Relaxed structures: Cs2MgSnTe4

In Cs2MgSnTe4, every Te atom was replaced by S or Se. Each began in the structure of Cs2MgSnTe4, and the atoms and the lattice relaxed within its symmetry.

Cs2MgSnTe4 (I-42m), relaxed in WC (GPAW):
{"group": "I-42m", "cell": {"a": 9.026, "c": 7.387}, "sites": [["Cs", "4c", 0, 0.5, 0], ["Mg", "2a", 0, 0, 0], ["Sn", "2b", 0, 0, 0.5], ["Te", "8i", 0.1663, 0.1663, 0.7421]]}

Cs2MgSnTe4 (I-42m), relaxed in r2SCAN-L (VASP):
{"group": "I-42m", "cell": {"a": 9.237, "c": 7.485}, "sites": [["Cs", "4c", 0, 0.5, 0], ["Mg", "2a", 0, 0, 0], ["Sn", "2b", 0, 0, 0.5], ["Te", "8i", 0.1612, 0.1612, 0.7438]]}

Cs2MgSnTe4 (I-42m), relaxed in B1WC (VASP):
{"group": "I-42m", "cell": {"a": 9.038, "c": 7.383}, "sites": [["Cs", "4c", 0, 0.5, 0], ["Mg", "2a", 0, 0, 0], ["Sn", "2b", 0, 0, 0.5], ["Te", "8i", 0.1647, 0.1647, 0.7415]]}

Cs2MgSnS4 (I-42m), relaxed in r2SCAN-L (VASP):
{"group": "I-42m", "cell": {"a": 8.356, "c": 6.827}, "sites": [["Cs", "4c", 0, 0.5, 0], ["Mg", "2a", 0, 0, 0], ["S", "8i", 0.151, 0.151, 0.7413], ["Sn", "2b", 0, 0, 0.5]]}

Cs2MgSnS4 (I-42m), relaxed in HSE06 (VASP):
{"group": "I-42m", "cell": {"a": 8.451, "c": 6.838}, "sites": [["Cs", "4c", 0, 0.5, 0], ["Mg", "2a", 0, 0, 0], ["S", "8i", 0.1488, 0.1488, 0.7387], ["Sn", "2b", 0, 0, 0.5]]}

Cs2MgSnS4 (I-42m), relaxed in WC (SIESTA):
{"group": "I-42m", "cell": {"a": 8.208, "c": 6.832}, "sites": [["Cs", "4c", 0, 0.5, 0], ["Mg", "2a", 0, 0, 0], ["S", "8i", 0.1568, 0.1568, 0.7405], ["Sn", "2b", 0, 0, 0.5]]}

Cs2MgSnSe4 (I-42m), relaxed in WC (GPAW):
{"group": "I-42m", "cell": {"a": 8.531, "c": 7.008}, "sites": [["Cs", "4c", 0, 0.5, 0], ["Mg", "2a", 0, 0, 0], ["Se", "8i", 0.1593, 0.1593, 0.7408], ["Sn", "2b", 0, 0, 0.5]]}

Cs2MgSnSe4 (I-42m), relaxed in r2SCAN (VASP):
{"group": "I-42m", "cell": {"a": 8.723, "c": 7.063}, "sites": [["Cs", "4c", 0, 0.5, 0], ["Mg", "2a", 0, 0, 0], ["Se", "8i", 0.1548, 0.1548, 0.7411], ["Sn", "2b", 0, 0, 0.5]]}

Cs2MgSnSe4 (I-42m), relaxed in r2SCAN-L (VASP):
{"group": "I-42m", "cell": {"a": 8.67, "c": 7.059}, "sites": [["Cs", "4c", 0, 0.5, 0], ["Mg", "2a", 0, 0, 0], ["Se", "8i", 0.1558, 0.1558, 0.7427], ["Sn", "2b", 0, 0, 0.5]]}

Cs2MgSnSe4 (I-42m), relaxed in B1WC (VASP):
{"group": "I-42m", "cell": {"a": 8.531, "c": 6.987}, "sites": [["Cs", "4c", 0, 0.5, 0], ["Mg", "2a", 0, 0, 0], ["Se", "8i", 0.158, 0.158, 0.7404], ["Sn", "2b", 0, 0, 0.5]]}

Cs2MgSnSe4 (I-42m), relaxed in HSE06 (VASP):
{"group": "I-42m", "cell": {"a": 8.761, "c": 7.07}, "sites": [["Cs", "4c", 0, 0.5, 0], ["Mg", "2a", 0, 0, 0], ["Se", "8i", 0.1534, 0.1534, 0.74], ["Sn", "2b", 0, 0, 0.5]]}

Cs2MgSnSe4 (I-42m), held on the lattice of Cs2MgSnTe4, relaxed in PBEsol (VASP):
{"group": "I-42m", "cell": {"a": 9.051, "c": 7.394}, "sites": [["Cs", "4c", 0, 0.5, 0], ["Mg", "2a", 0, 0, 0], ["Se", "8i", 0.148, 0.148, 0.7374], ["Sn", "2b", 0, 0, 0.5]]}

Cs2MgSnSe4 (I-42m), held on the lattice of Cs2MgSnTe4, relaxed in r2SCAN (VASP):
{"group": "I-42m", "cell": {"a": 9.282, "c": 7.492}, "sites": [["Cs", "4c", 0, 0.5, 0], ["Mg", "2a", 0, 0, 0], ["Se", "8i", 0.1435, 0.1435, 0.7368], ["Sn", "2b", 0, 0, 0.5]]}

Cs2MgSnSe4 (I-42m), held on the lattice of Cs2MgSnTe4, relaxed in r2SCAN-L (VASP):
{"group": "I-42m", "cell": {"a": 9.236, "c": 7.486}, "sites": [["Cs", "4c", 0, 0.5, 0], ["Mg", "2a", 0, 0, 0], ["Se", "8i", 0.1444, 0.1444, 0.7387], ["Sn", "2b", 0, 0, 0.5]]}

Cs2MgSnSe4 (I-42m), held on the lattice of Cs2MgSnTe4, relaxed in HSE06 (VASP):
{"group": "I-42m", "cell": {"a": 9.295, "c": 7.502}, "sites": [["Cs", "4c", 0, 0.5, 0], ["Mg", "2a", 0, 0, 0], ["Se", "8i", 0.1424, 0.1424, 0.7359], ["Sn", "2b", 0, 0, 0.5]]}

Cs2MgSnSe4 (I-42m), held on the lattice of Cs2MgSnTe4, relaxed in WC (SIESTA):
{"group": "I-42m", "cell": {"a": 9.01, "c": 7.43}, "sites": [["Cs", "4c", 0, 0.5, 0], ["Mg", "2a", 0, 0, 0], ["Se", "8i", 0.1511, 0.1511, 0.7378], ["Sn", "2b", 0, 0, 0.5]]}
